Relaxed structures: amorphous Zn36In31Ga22Si11 oxide

A learned potential made each cell by melting and quenching, and DFT then relaxed it at 0 K.

A cell of the glass, with its volume free (Ga9In13O58Si5Zn15), relaxed in r2SCAN+rVV10:
100
Lattice="10.7421 0 0 0 10.7421 0 0 0 10.7421" pbc="T T T"
Si 4.484 10.103 0.044
In 3.106 4.632 0.177
Zn 1.178 2.423 0.426
O 10.609 7.445 0.356
Ga 1.112 8.845 0.4
Ga 8.639 2.752 0.484
O 3.304 0.12 0.879
In 8.732 7.986 0.874
O 7.327 4.057 0.951
O 1.32 5.369 0.996
O 5.354 9.113 1.04
Zn 4.221 1.867 1.349
O 4.647 5.593 1.358
O 2.531 8.219 1.444
O 10.313 2.598 1.548
O 0.458 10.061 1.634
In 6.774 10.681 1.596
O 2.594 2.938 1.678
O 8.064 1.506 1.884
O 7.269 7.048 2.061
In 4.467 7.601 2.119
Zn 0.381 6.481 2.183
O 8.388 9.576 2.23
Ga 7.681 5.273 2.33
O 9.52 5.207 2.388
In 2.321 10.028 2.746
In 9.95 0.616 2.756
O 5.443 1.166 2.794
Ga 10.133 3.67 3.123
Zn 4.709 4.785 3.197
Zn 7.051 2.475 3.44
O 10.183 7.631 3.401
O 1.435 1.037 3.511
Ga 2.266 2.643 3.469
Zn 8.114 8.219 3.571
O 4.168 9.309 3.642
O 6.658 4.578 3.717
O 4.535 6.595 3.946
O 9.027 2.553 4.071
O 0.991 3.846 4.122
O 3.811 3.385 4.177
Ga 5.108 0.005 4.287
O 1.722 8.639 4.342
Si 0.121 8.592 4.515
O 10.095 10.06 4.475
O 6.807 10.5 4.934
O 7.568 7.426 5.133
In 3.476 7.693 5.341
O 6.399 2.453 5.362
O 9.975 5.02 5.419
Zn 6.308 5.908 5.352
O 3.971 0.838 5.526
Ga 4.59 2.594 5.648
Zn 8.449 3.631 5.654
Si 0.768 4.53 5.676
O 1.805 5.742 5.884
O 10.465 8.153 6.067
Zn 6.873 8.899 6.289
Ga 7.193 1.031 6.384
Zn 9.832 10.119 6.44
In 9.052 6.609 6.52
O 4.968 8.909 6.624
O 7.638 5.045 6.717
O 4.861 6.178 6.656
O 0.79 3.355 6.84
O 8.518 2.231 6.974
O 2.592 8.226 7.172
O 8.095 10.27 7.197
O 4.067 3.237 7.296
Zn 1.155 7.059 7.293
In 4.058 10.598 7.438
O 0.18 0.405 7.558
O 7.637 7.672 7.732
O 5.89 0.908 7.813
Ga 4.691 4.864 7.909
Zn 2.301 2.936 8.062
O 10.465 6.195 8.145
In 10.055 2.325 8.274
In 4.223 7.608 8.345
O 2.563 0.929 8.42
Zn 8.052 4.782 8.613
Si 1.14 0.205 8.863
O 6.176 4.344 8.942
Zn 7.699 10.657 9.04
O 3.502 5.71 9.077
Si 7.318 7.564 9.282
In 5.944 2.289 9.37
O 1.236 9.453 9.434
O 4.124 9.484 9.351
O 5.799 7.124 9.639
O 1.571 3.722 9.667
O 9.432 3.849 9.683
O 8.007 1.682 9.775
O 0.362 1.245 9.874
In 0.126 5.416 10.002
O 8.186 6.386 10.027
O 7.74 8.993 10.03
O 5.687 0.492 10.587
O 4.529 3.068 10.624
Zn 6.057 5.297 10.706

A cell of the glass, with its volume free (Ga9In13O56Si4Zn15), relaxed in r2SCAN+rVV10:
97
Lattice="10.7146 0 0 0 10.7146 0 0 0 10.7146" pbc="T T T"
Zn 0.918 9.696 0.181
O 1.508 1.18 0.297
O 6.768 1.913 0.276
In 0.735 6.586 0.308
O 10.203 8.212 0.592
O 9.595 2.501 0.782
O 9.739 5.368 0.816
O 4.067 1.116 0.86
Ga 3.368 4.509 1.068
O 7.299 7.293 1.136
O 4.423 8.886 1.072
O 8.007 9.921 1.157
Zn 6.275 8.971 1.469
O 5.002 3.817 1.593
O 2.173 5.832 1.551
In 8.331 1.197 1.678
Ga 5.444 2.034 1.661
In 6.398 5.378 1.678
In 0.679 2.46 1.786
O 1.262 9.87 2.147
In 8.912 8.156 2.211
O 2.462 3.318 2.354
In 3.299 9.939 2.446
Ga 9.296 4.925 2.59
O 7.671 4.104 2.787
O 5.142 6.509 2.794
O 6.701 1.46 2.906
O 10.34 1.031 3.092
O 0.009 3.981 3.246
Zn 1.663 5.197 3.329
O 4.118 0.743 3.492
Si 0.333 10.264 3.473
O 8.836 6.498 3.553
O 6.15 8.953 3.571
O 9.855 9.191 3.748
Zn 3.347 2.549 3.907
Si 5.166 7.665 3.876
O 1.117 7.131 3.956
O 3.693 8.408 4.015
In 6.945 2.939 4.506
O 4.879 3.335 4.645
Zn 10.549 2.582 4.711
O 1.366 10.35 4.69
O 2.903 5.408 4.918
Ga 2.584 7.264 5.03
In 5.353 10.59 4.96
O 1.729 2.494 5.109
Zn 7.359 6.243 5.06
In 10.209 7.279 5.158
O 5.461 6.929 5.325
O 6.607 1.261 5.72
O 8.964 2.702 5.683
O 7.007 4.562 5.871
Ga 2.034 0.832 5.978
Zn 1.512 4.407 6.041
O 10.529 5.255 5.982
In 4.649 4.687 6.129
O 8.424 7.339 6.202
O 3.729 0.269 6.312
Zn 8.861 4.457 6.701
O 5.757 9.233 6.683
O 3.069 7.655 6.758
O 8.896 10.164 6.882
In 8.169 1.278 7.023
Zn 7.587 8.846 7.135
O 0.757 0.8 7.246
Ga 4.888 7.629 7.205
O 0.295 7.982 7.171
O 2.897 4.079 7.344
Zn 10.65 9.823 7.525
O 5.276 5.88 7.776
Zn 9.562 6.953 7.892
In 4.589 10.485 8.145
Zn 1.854 7.439 8.23
O 8.879 5.324 8.495
O 6.389 0.653 8.652
O 8.086 2.519 8.764
Ga 1.917 4.114 8.864
O 8.18 8.132 8.928
O 4.638 8.47 8.923
O 5.439 3.15 8.971
O 3.139 0.904 9.065
Zn 0.507 1.343 9.082
O 0.331 3.215 9.069
O 1.34 5.825 9.186
Si 6.601 2.093 9.374
Ga 5.464 4.941 9.352
O 10.417 10.362 9.527
In 9.243 3.911 9.957
Zn 7.86 6.64 10.022
Zn 8.874 9.426 10.131
O 2.067 8.203 10.168
O 2.914 3.31 10.32
O 7.022 4.957 10.402
Ga 3.867 7.736 10.444
Si 2.999 1.631 10.472
O 4.321 5.877 10.56

A cell of the glass, with its volume free (Ga9In13O58Si5Zn15), relaxed in r2SCAN+rVV10:
100
Lattice="10.8372 0 0 0 10.8372 0 0 0 10.8372" pbc="T T T"
Ga 0.375 6.389 0.006
O 9.194 1.945 0.189
O 9.565 7.218 0.272
O 1.127 8.253 0.428
O 3.296 10.708 0.395
In 10.136 9.305 0.46
O 10.544 4.694 0.567
Zn 4.642 1.211 0.695
O 4.373 8.037 0.743
Ga 2.839 4.699 0.793
O 0.523 0.119 0.972
O 7.23 3.783 1.063
O 4.61 4.873 1.119
O 7.072 7.415 1.138
Zn 5.583 6.39 1.257
O 1.704 6.039 1.505
Zn 10.095 1.395 1.805
Zn 7.353 9.647 1.805
Zn 8.678 6.818 2.036
Zn 2.136 10.805 1.995
O 2.226 3.52 2.083
Ga 1.66 7.793 2.127
Ga 7.093 2.467 2.308
Si 4.449 8.561 2.273
O 7.929 0.784 2.441
O 5.227 2.016 2.377
O 9.017 8.803 2.378
O 5.463 9.842 2.398
In 0.253 4.383 2.546
O 2.942 8.977 2.772
O 4.964 7.292 3.152
O 10.504 2.511 3.341
O 9.307 5.502 3.252
O 2.734 0.96 3.481
In 3.468 3.094 3.629
O 0.545 7.863 3.587
O 10.403 10.787 3.725
In 4.817 0.426 3.812
Ga 9.984 9.018 3.896
O 7.534 2.942 4.095
O 1.111 5.19 4.395
In 8.558 0.918 4.48
In 0.865 1.11 4.834
Zn 4.678 6.633 4.826
In 8.772 4.526 4.96
O 6.697 0.105 5.106
O 4.633 2.11 5.102
O 4.421 4.768 5.162
O 2.031 2.894 5.284
Zn 0.54 6.882 5.264
Zn 6.007 3.363 5.402
O 8.981 8.856 5.39
O 4.399 9.874 5.398
Si 1.026 4.106 5.597
O 10.378 3.556 5.896
O 9.744 0.899 6.222
Si 5.761 10.262 6.251
O 2.014 0.357 6.395
O 9.736 6.117 6.362
O 7.481 3.863 6.542
Zn 3.419 1.63 6.632
O 4.204 7.336 6.638
Ga 8.52 7.587 6.575
O 1.125 8.107 6.581
In 2.783 9.277 6.661
O 6.968 6.586 6.775
O 6.281 8.899 6.897
O 1.476 4.932 6.952
In 3.571 5.114 7.165
O 5.242 0.561 7.343
Zn 9.265 2.358 7.423
Si 5.674 7.376 7.539
Zn 9.313 10.346 7.665
O 3.612 3.139 7.858
Ga 10.6 5.229 7.877
Ga 6.915 4.799 8.059
O 5.249 5.707 8.176
O 8.915 8.398 8.175
O 8.052 0.938 8.31
Zn 0.2 8.262 8.282
Ga 6.257 1.415 8.625
O 9.766 3.777 8.556
O 3.022 9.573 8.703
O 6.497 3.195 9.049
O 0.428 6.491 9.002
O 5.823 7.955 9.1
O 10.734 9.978 9.147
O 1.718 1.945 9.237
Si 2.888 3.017 9.35
O 7.862 5.562 9.44
In 1.664 0.008 9.819
O 2.443 4.531 9.823
In 7.809 7.627 9.951
In 4.611 9.439 10.016
O 5.904 0.405 10.182
Zn 8.127 0.62 10.294
O 4.057 2.65 10.42
In 8.856 3.916 10.483
Zn 5.658 3.798 10.722
O 8.12 9.647 10.783

A cell of the glass, with its volume free (Ga9In13O58Si5Zn15), relaxed in r2SCAN+rVV10:
100
Lattice="10.6417 0 0 0 10.6417 0 0 0 10.6417" pbc="T T T"
O 6.283 5.389 0.066
O 1.343 8.151 0.155
O 1.447 0.326 0.325
Zn 0.684 2.214 0.285
Zn 5.645 3.527 0.264
O 8.93 4.083 0.283
O 4.052 10.31 0.263
O 1.543 5.496 0.569
O 2.549 2.931 0.695
Zn 9.042 10.528 0.663
O 9.799 6.624 0.791
O 4.98 7.919 0.761
Ga 7.991 5.635 0.888
Ga 3.193 1.221 1.036
Zn 4.498 6.051 0.977
Zn 6.881 8.43 1.027
O 7.13 10.313 1.159
O 5.089 1.894 1.285
Zn 1.291 9.593 1.881
Zn 1.858 4.29 2.046
O 7.613 7.055 2.133
O 0.375 2.752 2.197
O 9.951 9.557 2.19
In 4.241 9.219 2.276
O 7.331 4.455 2.35
O 3.842 5.029 2.365
In 9.008 3.283 2.462
Zn 9.492 7.646 2.489
Zn 6.414 1.102 2.615
O 2.861 0.381 2.697
O 2.484 8.25 2.78
O 8.311 1.413 3.096
O 5.22 7.614 3.583
O 5.487 10.247 3.581
Ga 9.168 10.505 3.642
Zn 4.234 3.653 3.662
O 1.531 5.405 3.689
In 6.553 5.828 3.716
In 3.248 6.676 3.914
O 5.487 2.218 4.147
O 9.816 6.628 4.137
In 0.685 2.24 4.214
O 9.99 3.993 4.222
O 8.168 9.198 4.426
In 3.883 0.833 4.507
O 0.06 0.288 4.575
O 2.715 2.705 4.581
Si 0.138 5.377 4.556
Ga 6.331 8.784 4.613
O 4.642 5.21 4.808
O 7.338 4.259 5.247
O 7.11 7.011 5.367
Ga 6.531 2.673 5.629
O 3.023 10.171 5.826
In 9.087 7.752 5.866
O 0.629 5.321 6.119
O 0.433 8.197 6.095
O 3.474 7.236 6.152
O 5.645 9.57 6.165
O 7.586 1.301 6.343
O 0.406 2.464 6.308
Zn 2.053 3.602 6.329
In 1.014 10.125 6.294
Ga 4.366 5.467 6.599
Ga 7.417 5.509 6.573
O 5.148 3.172 6.763
Ga 3.961 8.952 6.926
Zn 9.358 1.782 7.046
O 8.935 6.064 7.316
In 1.582 6.908 7.272
Ga 6.701 10.58 7.291
O 8.276 8.974 7.354
O 2.933 2.04 7.482
O 2.83 4.98 7.483
O 5.893 5.656 7.565
O 0.064 0.354 7.916
Si 4.443 2.348 7.973
Zn 10.157 4.745 8.14
O 2.194 8.887 8.146
O 5.248 0.941 8.219
Zn 1.156 1.903 8.175
O 8.867 3.188 8.371
O 4.869 8.611 8.519
O 0.491 6.353 9.009
Si 8.274 9.004 8.975
O 7.351 10.382 9.037
O 0.832 3.481 9.17
In 5.758 6.833 9.207
O 4.402 3.24 9.337
Zn 0.754 9.848 9.457
In 2.636 4.435 9.646
O 3.739 6.282 9.776
O 7.499 7.807 9.788
Si 8.564 2.809 9.928
O 9.59 9.268 9.854
In 3.317 8.477 9.96
O 7.027 2.39 10.131
In 5.889 0.585 10.294
O 9.488 1.609 10.547
Si 0.59 6.672 10.626

A cell of the glass, with its volume free (Ga9In13O56Si4Zn15), relaxed in r2SCAN+rVV10:
97
Lattice="10.6241 0 0 0 10.6241 0 0 0 10.6241" pbc="T T T"
O 2.835 0.871 0.116
O 7.613 10.237 0.22
O 1.501 3.959 0.261
Ga 1.769 10.029 0.402
Si 8.524 7.042 0.54
O 9.567 2.513 0.602
O 0.106 0.139 0.663
O 6.742 2.404 0.65
O 9.338 5.718 1.03
Si 5.418 3.245 1.166
Zn 6.286 8.876 1.179
Zn 4.262 0.168 1.344
Zn 9.44 9.444 1.251
Ga 4.783 6.137 1.415
Ga 7.373 0.924 1.565
O 2.845 9.407 1.799
O 4.4 2.248 1.922
O 5.731 4.64 1.897
O 8.209 7.88 1.957
Zn 1.858 4.559 2.058
In 0.001 1.817 2.259
O 5.448 7.566 2.291
O 5.978 10.578 2.386
O 3.285 5.894 2.552
O 0.169 8.371 2.642
O 8.784 0.317 2.657
In 2.187 7.81 2.895
O 1.762 2.91 3.053
In 9.747 6.492 3.086
O 0.942 5.705 3.381
O 0.816 0.428 3.597
Zn 3.509 2.283 3.628
O 7.992 5.495 3.64
O 6.895 2.353 3.669
O 9.824 3.212 3.671
In 6.809 7.181 3.796
Ga 8.137 3.709 3.963
In 9.956 9.623 4.175
In 6.91 0.195 4.337
Zn 0.753 3.957 4.504
In 3.618 5.593 4.624
O 9.063 7.775 4.711
O 2.888 7.601 4.845
O 6.378 8.903 4.83
O 4.417 3.541 4.934
Si 1.559 0.612 5.025
O 3.132 0.924 5.022
O 5.438 6.329 5.271
O 8.728 0.09 5.436
Ga 6.019 2.742 5.357
O 2.167 4.522 5.736
O 1.133 9.791 5.704
O 7.585 3.714 5.834
O 0.748 1.777 5.88
O 5.836 1.054 5.968
O 9.99 5.451 6.316
Ga 2.326 8.53 6.347
Ga 9.171 7.105 6.423
Zn 6.457 5.248 6.544
In 5.491 8.234 6.522
Zn 3.521 3.455 6.82
O 7.48 6.765 7.038
Zn 4.256 0.628 7.066
O 3.786 9.364 7.143
Zn 8.991 4.013 7.199
In 1.168 5.295 7.389
In 8.761 10.289 7.417
Si 0.831 1.87 7.514
O 5.415 3.949 7.548
O 1.602 7.338 7.502
O 9.751 8.424 7.611
O 2.477 1.891 7.813
O 0.175 3.307 7.961
O 6.871 9.305 7.975
O 0.015 0.67 8.237
O 4.991 7.113 8.229
O 2.851 4.506 8.506
O 7.954 1.106 8.729
O 5.18 1.239 8.777
Zn 6.947 7.47 8.766
O 8.21 4.138 8.942
Zn 4.622 5.336 8.896
In 6.603 2.795 8.973
Ga 0.322 7.856 8.973
O 0.366 5.942 9.304
Zn 3.801 8.29 9.409
Ga 6.344 10.485 9.353
In 2.951 2.659 9.823
O 1.811 8.646 9.8
Zn 9.566 1.088 9.921
Zn 2.13 5.669 10.124
In 9.922 4.267 10.224
O 4.787 3.662 10.293
O 9.53 8.051 10.339
O 5.053 9.486 10.363
O 3.815 6.451 10.498
O 7.081 6.814 10.488

A cell of the glass, with its volume free (Ga10In12O58Si5Zn15), relaxed in r2SCAN+rVV10:
100
Lattice="10.693 0 0 0 10.693 0 0 0 10.693" pbc="T T T"
O 5.135 3.983 0.146
O 10.646 8.632 0.26
O 5.37 0.509 0.614
Si 9.11 8.544 0.619
In 8.756 1.106 0.671
Zn 7.111 3.929 0.725
Zn 10.159 4.216 0.786
Zn 5.665 6.555 1.019
O 0.046 0.639 1.113
O 2.407 4.262 1.108
In 1.797 6.217 1.445
O 10.429 5.94 1.523
O 2.647 9.938 1.473
O 5.966 8.409 1.636
Zn 3.938 3.175 1.741
O 8.86 2.973 1.85
Si 5.98 0.774 2.124
O 6.702 5.308 2.121
O 3.789 6.711 2.09
O 7.536 0.353 2.212
Ga 1.486 0.616 2.226
O 5.823 2.377 2.332
O 8.992 8.672 2.264
In 3.969 8.77 2.644
O 2.952 1.586 2.768
O 0.448 2.627 3.137
Zn 10.078 7.081 3.186
O 5.2 10.495 3.207
Si 9.572 2.835 3.326
In 7.085 8.577 3.478
Ga 7.732 5.366 3.646
Zn 9.443 10.262 3.589
O 3.944 3.855 3.696
O 1.203 6.356 3.67
O 0.689 10.576 3.737
In 4.595 5.785 3.815
Zn 5.714 3.063 4.111
O 9.182 4.255 4.092
O 8.343 6.962 4.221
O 5.242 7.753 4.243
O 9.009 1.662 4.324
In 2.21 2.751 4.306
O 2.727 8.994 4.477
Zn 4.358 0.421 4.787
O 6.342 4.797 4.783
O 10.615 8.455 4.77
O 7.922 9.95 4.787
Si 1.198 9.488 4.865
Si 1.564 5.788 5.13
O 1.226 4.203 5.341
O 5.943 1.657 5.385
O 3.156 6.05 5.396
Ga 7.697 1.002 5.477
O 3.169 1.576 5.871
Zn 9.831 3.893 5.92
In 4.079 7.804 6.091
O 4.707 9.816 6.343
O 1.213 10.109 6.346
Zn 9.925 7.763 6.431
O 0.724 6.351 6.454
O 8.095 3.28 6.748
Zn 4.634 2.439 6.799
In 6.764 4.902 6.867
O 5.427 6.551 7.093
O 7.651 0.488 7.268
In 2.877 10.538 7.425
O 10.579 3.715 7.636
Ga 5.973 10.412 7.554
O 8.156 6.279 7.786
O 2.873 8.21 7.845
O 5.399 3.685 7.986
Ga 0.975 5.129 7.968
O 9.825 8.756 8.048
O 4.732 0.947 8.207
Zn 6.612 7.344 8.393
O 6.867 9.21 8.626
Ga 8.657 10.077 8.56
In 8.928 2.898 8.678
O 2.567 4.502 8.747
O 9.561 0.927 9.119
O 0.15 6.285 9.137
Zn 4.456 4.96 9.166
In 0.923 8.321 9.189
O 1.908 10.417 9.301
Ga 9.04 6.157 9.444
Ga 3.792 7.76 9.439
In 5.354 2.189 9.792
O 5.252 6.653 9.796
O 4.47 9.406 9.825
Zn 0.606 0.973 9.955
O 8.61 4.499 10.119
O 7.406 2.212 10.166
O 0.333 2.963 10.229
Ga 2.108 3.415 10.219
O 3.223 1.883 10.408
O 2.351 7.31 10.424
O 8.248 7.314 10.644
O 8.302 9.836 10.605
Ga 3.363 10.664 10.625
Zn 6.284 9.427 10.668
